Relaxed structures from a DFT study of Sn on Hf's site next to interstitial N in HfO2 (P21/c)

They can include metastable forms, forms that only their symmetry keeps from distorting, and reference structures, such as a clean host or a free molecule. Many lattices were held, and may come from another functional. Learned potentials proposed many of the starting structures, and made any amorphous part.

A supercell with the defect (31 Hf, 1 N, 64 O and 1 Sn atoms, charge +3), relaxed in r2SCAN:
97
Lattice="1.7293 0 -10.4475 9.3624 0 5.2101 -5.1136 -10.3633 0.0068" pbc="T T T"
O -1.301 -8.625 -9.63
Hf 0.446 -2.406 -9.385
Hf -2.452 -10.143 -8.911
O -0.787 -6.041 -8.635
O 4.383 -0.844 -8.649
O 1.08 -3.853 -7.976
O 1.032 -9.002 -7.929
O 1.539 -6.503 -7.743
O 1.573 -1.329 -7.745
O 3.395 -4.359 -7.065
O -1.752 -9.509 -7.007
Hf -0.081 -5.388 -6.811
Hf 5.105 -5.423 -6.754
Hf 5.112 -0.167 -6.758
Hf 2.325 -2.818 -6.439
Hf 2.179 -7.938 -6.293
Hf 7.246 -2.798 -6.307
O 3.939 -1.702 -6.052
O -1.205 -6.908 -6.031
O 3.916 -6.902 -6.027
O 0.49 -3.635 -5.438
O 0.622 -9.062 -5.324
O 5.741 -9.052 -5.293
O 5.716 -3.919 -5.337
O 0.972 -1.429 -5.198
O 6.228 -6.419 -5.123
O 1.068 -6.25 -5.141
N -0.094 -2.364 -5.101
O 6.233 -1.248 -5.135
O 2.899 -3.464 -4.501
O 8.068 -3.47 -4.489
O -2.196 -8.649 -4.372
O 2.897 -8.573 -4.357
Hf -0.476 -7.543 -4.137
Hf 4.656 -7.534 -4.132
Hf 4.635 -2.374 -4.147
Hf 1.75 -10.14 -3.721
Hf 6.847 -4.957 -3.717
Hf 1.807 -4.942 -3.662
Hf -3.393 -10.17 -3.613
O 8.616 -0.859 -3.518
O -1.65 -6.05 -3.398
O 3.484 -6.016 -3.426
O 3.423 -0.907 -3.417
O 0.185 -9.04 -2.724
O 5.297 -9.025 -2.714
O 5.264 -3.848 -2.731
O 0.233 -3.905 -2.649
O 0.685 -6.537 -2.507
O 5.795 -6.523 -2.512
O 5.794 -1.351 -2.524
O 0.611 -1.326 -2.41
O 2.463 -9.619 -1.766
O -2.63 -9.5 -1.794
O 2.51 -4.319 -1.775
O 7.574 -4.304 -1.83
Hf 9.377 -0.129 -1.651
Hf -0.84 -5.46 -1.503
Hf 4.217 -5.438 -1.528
Hf 4.236 -0.204 -1.535
Hf 1.322 -8.018 -1.098
Hf 6.452 -8.002 -1.066
Hf 6.345 -2.846 -1.116
Hf 1.384 -2.78 -1.029
O 3.073 -6.991 -0.858
O 8.407 -1.943 -0.894
O -2.097 -6.845 -0.777
O 3.083 -1.715 -0.787
O 4.899 -9.213 -0.091
O -0.275 -9.102 -0.111
O 4.833 -3.957 -0.133
O -0.211 -3.943 -0.105
O 0.267 -6.467 0.091
O 5.344 -6.483 0.095
O 5.396 -1.251 0.089
O 0.229 -1.22 0.138
O 2.03 -8.611 0.82
O 7.037 -3.459 0.758
O 2.075 -3.421 0.858
Hf 3.767 -7.589 1.071
Hf -1.318 -7.548 1.097
Hf 3.817 -2.366 1.101
Hf 0.84 -10.105 1.526
Hf 0.913 -4.996 1.496
Hf 5.948 -5.045 1.498
O 2.66 -6.047 1.768
O 7.717 -0.705 1.769
Sn 8.183 -2.581 2.111
O 4.418 -9.004 2.536
O 4.476 -3.861 2.531
O 4.954 -6.509 2.727
O 4.952 -1.333 2.711
O 6.927 -4.108 3.243
O 1.583 -9.48 3.481
Hf 8.479 -0.066 3.75
Hf 5.589 -7.961 4.156
O 7.416 -1.82 4.189

A supercell with the defect (31 Hf, 1 N, 64 O and 1 Sn atoms, charge +3), relaxed in HSE06:
97
Lattice="1.7293 0 -10.4475 9.3624 0 5.2101 -5.1136 -10.3633 0.0068" pbc="T T T"
O -1.288 -8.647 -9.659
Hf 0.432 -2.392 -9.385
Hf -2.447 -10.143 -8.916
O -0.809 -6.071 -8.607
O 4.364 -0.868 -8.621
O 1.097 -3.86 -7.987
O 1.034 -9.004 -7.937
O 1.524 -6.5 -7.735
O 1.564 -1.322 -7.745
O 3.423 -4.319 -7.096
O -1.74 -9.479 -7.03
Hf -0.09 -5.387 -6.816
Hf 5.103 -5.417 -6.752
Hf 5.102 -0.162 -6.753
Hf 2.331 -2.81 -6.451
Hf -2.906 -7.999 -6.276
Hf 2.187 -7.938 -6.296
Hf 7.261 -2.777 -6.295
O -1.225 -6.877 -5.999
O 3.895 -6.863 -5.998
O 3.912 -1.669 -6.021
O 0.483 -3.584 -5.479
O 5.748 -9.054 -5.306
O 0.631 -9.05 -5.33
O 5.725 -3.909 -5.343
O 0.956 -1.425 -5.204
O 6.214 -6.422 -5.118
O 1.048 -6.236 -5.129
N -0.084 -2.352 -5.128
O 6.213 -1.245 -5.121
O 2.902 -3.49 -4.528
O 8.083 -3.507 -4.509
O -2.182 -8.662 -4.389
O 2.915 -8.599 -4.386
Hf -0.481 -7.533 -4.132
Hf 4.657 -7.539 -4.136
Hf 4.623 -2.373 -4.146
Hf 1.75 -10.134 -3.718
Hf 1.831 -4.956 -3.655
Hf 6.847 -4.957 -3.722
Hf -3.384 -10.154 -3.612
O 8.592 -0.879 -3.477
O -1.669 -6.068 -3.358
O 3.473 -6.051 -3.393
O 3.401 -0.931 -3.388
O 0.192 -9.041 -2.729
O 5.306 -9.029 -2.725
O 0.256 -3.921 -2.667
O 5.271 -3.852 -2.739
O 0.673 -6.537 -2.492
O 5.783 -6.524 -2.502
O 5.775 -1.347 -2.515
O 0.582 -1.341 -2.407
O 7.586 -4.282 -1.865
O 2.477 -9.584 -1.789
O -2.616 -9.476 -1.817
O 2.533 -4.296 -1.794
Hf 9.376 -0.12 -1.659
Hf -0.838 -5.454 -1.498
Hf 4.216 -5.442 -1.519
Hf 4.232 -0.206 -1.533
Hf 1.323 -8.021 -1.093
Hf 6.346 -2.853 -1.126
Hf 1.39 -2.782 -1.03
O 8.4 -1.917 -0.882
O 3.053 -6.963 -0.826
O -2.118 -6.808 -0.752
O 3.067 -1.688 -0.759
O 4.914 -9.205 -0.1
O -0.266 -9.102 -0.116
O 4.843 -3.955 -0.138
O -0.197 -3.933 -0.118
O 0.251 -6.466 0.101
O 5.332 -6.481 0.109
O 5.389 -1.261 0.101
O 0.234 -1.225 0.146
O 7.076 -3.513 0.704
O 2.049 -8.649 0.796
O 2.098 -3.448 0.831
Hf 3.757 -7.59 1.077
Hf -1.328 -7.545 1.098
Hf 3.813 -2.363 1.105
Hf 0.835 -10.104 1.532
Hf 0.916 -4.99 1.495
Hf 5.951 -5.041 1.495
O 2.64 -6.076 1.799
O 7.668 -0.768 1.828
Sn 8.219 -2.619 2.041
O 4.426 -9.013 2.526
O 4.508 -3.861 2.527
O 4.946 -6.501 2.736
O 4.929 -1.322 2.726
O 6.983 -4.019 3.201
O 1.604 -9.437 3.443
Hf 8.465 -0.092 3.757
Hf 5.589 -7.961 4.154
O 7.36 -1.748 4.308

A supercell with the defect (31 Hf, 1 N, 64 O and 1 Sn atoms, charge +3), relaxed in PBEsol:
97
Lattice="1.7293 0 -10.4475 9.3624 0 5.2101 -5.1136 -10.3633 0.0068" pbc="T T T"
O -1.298 -8.626 -9.632
Hf 0.448 -2.402 -9.384
Hf -2.453 -10.139 -8.911
O -0.79 -6.041 -8.636
O 4.385 -0.842 -8.65
O 1.081 -3.853 -7.975
O 1.033 -9 -7.928
O 1.537 -6.502 -7.744
O 1.573 -1.331 -7.748
O 3.396 -4.363 -7.066
O -1.75 -9.512 -7.006
Hf -0.08 -5.392 -6.811
Hf 5.107 -5.428 -6.754
Hf 5.117 -0.171 -6.758
Hf 2.326 -2.822 -6.442
Hf -2.912 -8.008 -6.276
Hf 2.177 -7.943 -6.294
Hf 7.245 -2.802 -6.308
O 3.941 -1.704 -6.056
O -1.207 -6.909 -6.031
O 3.915 -6.902 -6.026
O 0.492 -3.639 -5.437
O 0.622 -9.063 -5.323
O 5.744 -9.052 -5.289
O 5.716 -3.921 -5.337
O 0.963 -1.432 -5.203
O 6.228 -6.419 -5.125
O 1.066 -6.253 -5.141
N -0.098 -2.367 -5.108
O 6.232 -1.247 -5.138
O 2.901 -3.462 -4.503
O 8.068 -3.468 -4.487
O -2.195 -8.646 -4.372
O 2.902 -8.576 -4.362
Hf -0.474 -7.537 -4.137
Hf 4.659 -7.531 -4.132
Hf 4.638 -2.369 -4.149
Hf 1.749 -10.134 -3.723
Hf 6.845 -4.952 -3.718
Hf 1.807 -4.937 -3.665
Hf -3.393 -10.165 -3.611
O 8.613 -0.86 -3.514
O -1.651 -6.046 -3.398
O 3.48 -6.018 -3.427
O 3.423 -0.905 -3.417
O 0.186 -9.038 -2.723
O 5.299 -9.026 -2.712
O 5.262 -3.849 -2.732
O 0.24 -3.902 -2.642
O 0.683 -6.536 -2.508
O 5.794 -6.526 -2.515
O 5.792 -1.351 -2.528
O 0.62 -1.32 -2.407
O 2.464 -9.618 -1.769
O -2.625 -9.498 -1.796
O 2.511 -4.321 -1.777
O 7.573 -4.305 -1.83
Hf 9.379 -0.133 -1.653
Hf -0.838 -5.462 -1.503
Hf 4.218 -5.445 -1.529
Hf 4.24 -0.208 -1.536
Hf 1.319 -8.023 -1.099
Hf 6.337 -2.849 -1.122
Hf 1.382 -2.784 -1.029
O 3.07 -6.991 -0.856
O 8.403 -1.952 -0.895
O -2.099 -6.844 -0.777
O 3.084 -1.717 -0.788
O 4.901 -9.215 -0.089
O -0.274 -9.102 -0.11
O 4.829 -3.961 -0.135
O -0.211 -3.944 -0.103
O 0.268 -6.467 0.09
O 5.342 -6.484 0.092
O 0.229 -1.219 0.137
O 5.396 -1.249 0.086
O 2.033 -8.613 0.818
O 7.024 -3.456 0.755
O 2.078 -3.42 0.859
Hf 3.769 -7.586 1.071
Hf -1.316 -7.543 1.097
Hf 3.82 -2.362 1.1
Hf 0.838 -10.101 1.526
Hf 0.91 -4.992 1.495
Hf 5.941 -5.043 1.497
O 2.658 -6.048 1.769
O 7.724 -0.695 1.773
Sn 8.181 -2.58 2.107
O 4.42 -9.002 2.539
O 4.475 -3.861 2.531
O 4.953 -6.511 2.724
O 4.954 -1.333 2.709
O 6.926 -4.109 3.244
O 1.585 -9.479 3.477
Hf 8.484 -0.073 3.752
Hf 5.588 -7.966 4.156
O 7.412 -1.818 4.2

A supercell with the defect (31 Hf, 1 N, 64 O and 1 Sn atoms, charge +3), relaxed in RPBE:
97
Lattice="1.7293 0 -10.4475 9.3624 0 5.2101 -5.1136 -10.3633 0.0068" pbc="T T T"
O -1.327 -8.583 -9.584
Hf 0.453 -2.41 -9.378
Hf -2.453 -10.145 -8.905
O -0.757 -5.997 -8.679
O 4.419 -0.795 -8.697
O 1.065 -3.849 -7.964
O 1.024 -8.995 -7.919
O 1.556 -6.508 -7.756
O 1.584 -1.336 -7.75
O -1.779 -9.564 -6.961
O 3.355 -4.423 -7.019
O 3.277 -9.534 -6.917
Hf -0.075 -5.388 -6.813
Hf 5.109 -5.428 -6.756
Hf 5.123 -0.168 -6.761
Hf 2.331 -2.827 -6.438
Hf -2.911 -8.005 -6.274
Hf 2.173 -7.936 -6.289
Hf 7.238 -2.81 -6.31
O -1.173 -6.954 -6.076
O 3.95 -6.959 -6.071
O 3.987 -1.76 -6.109
O 0.488 -3.671 -5.413
O 0.609 -9.071 -5.315
O 5.731 -9.057 -5.272
O 5.704 -3.93 -5.328
O 1.09 -6.254 -5.156
O 0.977 -1.439 -5.204
O 6.245 -6.414 -5.131
N -0.099 -2.378 -5.107
O 6.249 -1.242 -5.144
O 2.883 -3.422 -4.467
O 8.045 -3.424 -4.45
O -2.221 -8.612 -4.333
O 2.868 -8.528 -4.312
Hf 4.644 -2.373 -4.151
Hf -0.472 -7.546 -4.14
Hf 4.657 -7.532 -4.128
Hf 1.751 -10.14 -3.722
Hf 6.845 -4.956 -3.713
Hf 1.797 -4.935 -3.668
Hf -3.4 -10.178 -3.61
O 8.643 -0.82 -3.555
O -1.616 -6.002 -3.452
O 3.512 -5.967 -3.471
O 3.448 -0.867 -3.465
O 0.172 -9.037 -2.716
O 5.285 -9.016 -2.699
O 5.247 -3.843 -2.721
O 0.223 -3.891 -2.642
O 0.702 -6.54 -2.524
O 5.813 -6.526 -2.52
O 5.811 -1.356 -2.538
O 0.634 -1.323 -2.419
O -2.655 -9.543 -1.754
O 7.55 -4.34 -1.786
O 2.434 -9.668 -1.724
O 2.474 -4.367 -1.735
Hf 9.373 -0.13 -1.645
Hf -0.841 -5.458 -1.51
Hf 4.217 -5.44 -1.531
Hf 4.241 -0.203 -1.538
Hf 1.322 -8.017 -1.103
Hf 6.334 -2.841 -1.116
Hf 1.378 -2.778 -1.026
O 3.107 -7.044 -0.906
O 8.414 -1.975 -0.924
O -2.066 -6.895 -0.821
O 3.114 -1.765 -0.834
O 4.885 -9.222 -0.076
O -0.288 -9.105 -0.104
O 4.816 -3.963 -0.125
O -0.23 -3.95 -0.096
O 0.287 -6.463 0.077
O 5.358 -6.481 0.084
O 0.234 -1.216 0.126
O 5.409 -1.24 0.076
O 6.994 -3.413 0.798
O 2.002 -8.562 0.86
O 2.039 -3.37 0.907
Hf 3.774 -7.591 1.067
Hf -1.311 -7.549 1.094
Hf 3.821 -2.369 1.099
Hf 0.841 -10.107 1.525
Hf 0.913 -5.001 1.493
Hf 5.945 -5.047 1.504
O 2.696 -5.999 1.717
O 7.767 -0.644 1.716
Sn 8.18 -2.542 2.119
O 4.444 -3.858 2.537
O 4.405 -8.993 2.551
O 4.967 -6.519 2.719
O 4.974 -1.343 2.697
O 6.874 -4.183 3.301
Hf 8.48 -0.053 3.755
O 7.434 -1.852 4.135
Hf 5.587 -7.964 4.162
